Relaxed structures: In0.4375Ga0.5625Sb/In0.125Al0.75Ga0.125Sb on GaSb(001)

Each layer is strained to the substrate's lattice, and an alloy is one quasirandom cell.

Bulk In0.125Al0.75Ga0.125Sb, strained in its (001) plane (12 Al, 2 Ga, 2 In and 16 Sb atoms), relaxed in r2SCAN+rVV10:
32
Lattice="8.6394 0 0 0 8.6394 0 0 0 12.5839" pbc="T T T"
In 0.018 0.016 0.768
Al 4.305 0.014 0.769
Al 0.015 4.305 0.771
Al 4.306 4.304 0.77
Sb 6.482 4.232 2.296
Sb 6.399 0.09 2.369
Sb 2.158 4.319 2.363
Sb 2.245 8.636 2.435
Al 2.167 2.171 3.952
Ga 6.466 2.177 3.958
Al 2.168 6.465 3.956
In 6.47 6.464 3.959
Sb 4.323 2.173 5.515
Sb 8.63 2.153 5.505
Sb 0.08 6.484 5.588
Sb 4.235 6.473 5.599
Ga 0.008 0.017 7.096
Al 4.313 0.021 7.093
Al 0.009 4.301 7.097
Al 4.313 4.304 7.094
Sb 6.486 0 8.644
Sb 2.172 4.307 8.648
Sb 6.47 4.32 8.633
Sb 2.155 0.012 8.658
Al 2.174 2.168 10.2
Al 6.465 2.169 10.198
Al 2.175 6.469 10.202
Al 6.467 6.47 10.202
Sb 0.008 2.245 11.702
Sb 0.001 6.397 11.726
Sb 4.309 2.157 11.776
Sb 4.322 6.481 11.798

A superlattice of the two layers (17 Al, 17 Ga, 14 In and 48 Sb atoms), relaxed in r2SCAN:
96
Lattice="8.6394 0 0 0 8.6394 0 0 0 38.2712" pbc="T T T"
Ga 4.319 0.01 0.885
In 8.623 0.016 0.857
Ga 4.319 4.313 0.874
In 8.624 4.304 0.859
Sb 6.391 0.009 2.531
Sb 6.376 4.315 2.507
Sb 2.248 4.364 2.467
Sb 2.233 8.585 2.487
Ga 2.203 6.46 4.042
Ga 6.435 6.466 4.041
Ga 6.415 2.178 4.065
In 2.193 2.167 4.152
Sb 8.636 6.408 5.518
Sb 4.324 6.476 5.636
Sb 8.504 2.249 5.66
Sb 4.432 2.154 5.785
Ga 4.351 4.361 7.225
Ga 8.587 4.373 7.212
Ga 4.37 8.589 7.229
In 8.6 8.604 7.24
Sb 2.16 4.326 8.688
Sb 2.271 0.002 8.783
Sb 6.457 4.421 8.812
Sb 6.376 8.538 8.908
In 2.24 2.191 10.486
In 6.421 2.185 10.495
In 2.217 6.456 10.483
Ga 6.408 6.453 10.482
Sb 8.53 6.475 11.997
Sb 0.013 2.159 12.128
Sb 4.421 6.463 12.209
Sb 4.331 2.168 12.342
Ga 4.372 4.361 13.804
In 8.598 4.366 13.793
Ga 4.373 8.59 13.807
In 8.599 8.588 13.791
Sb 2.263 4.444 15.344
Sb 2.253 8.503 15.363
Sb 6.385 4.323 15.489
Sb 6.398 8.632 15.508
In 2.21 2.164 16.915
Ga 6.412 2.171 17.024
Ga 2.224 6.46 17.02
Ga 6.434 6.465 17.035
Sb 8.579 2.242 18.509
Sb 0.012 6.398 18.486
Sb 4.326 6.475 18.645
Sb 4.361 2.157 18.673
In 0.012 0.001 20.14
Al 0.005 4.316 20.14
Al 4.317 -0.001 20.201
Al 4.316 4.315 20.206
Sb 6.498 4.248 21.707
Sb 6.417 0.075 21.782
Sb 2.142 4.318 21.753
Sb 2.23 8.638 21.828
Al 2.163 2.173 23.345
Al 2.162 6.464 23.348
Ga 6.479 2.177 23.35
In 6.479 6.464 23.384
Sb 4.326 2.175 24.903
Sb 8.635 2.155 24.903
Sb 0.092 6.484 24.997
Sb 4.227 6.473 24.997
Ga 0.012 0.02 26.49
Al 4.312 0.024 26.487
Al 0.013 4.299 26.494
Al 4.312 4.302 26.491
Sb 6.49 0.001 28.034
Sb 2.17 4.308 28.043
Sb 6.475 4.32 28.026
Sb 2.153 0.014 28.051
Al 2.166 2.169 29.588
Al 6.477 2.169 29.588
Al 2.167 6.472 29.592
Al 6.478 6.472 29.592
Sb 0.013 2.242 31.109
Sb 4.31 2.157 31.138
Sb 0.003 6.4 31.135
Sb 4.323 6.484 31.165
Al 4.304 0.018 32.708
Al 4.305 4.303 32.703
In 0.027 0.016 32.775
Al 0.022 4.303 32.765
Sb 6.454 4.224 34.248
Sb 6.37 0.101 34.329
Sb 2.196 4.321 34.329
Sb 2.284 8.638 34.413
Al 2.211 2.179 35.925
Ga 6.405 2.183 35.929
Al 2.231 6.461 35.932
In 6.422 6.461 35.895
Sb 8.62 2.162 37.358
Sb 0.075 6.478 37.428
Sb 4.315 2.172 37.582
Sb 4.263 6.473 37.642
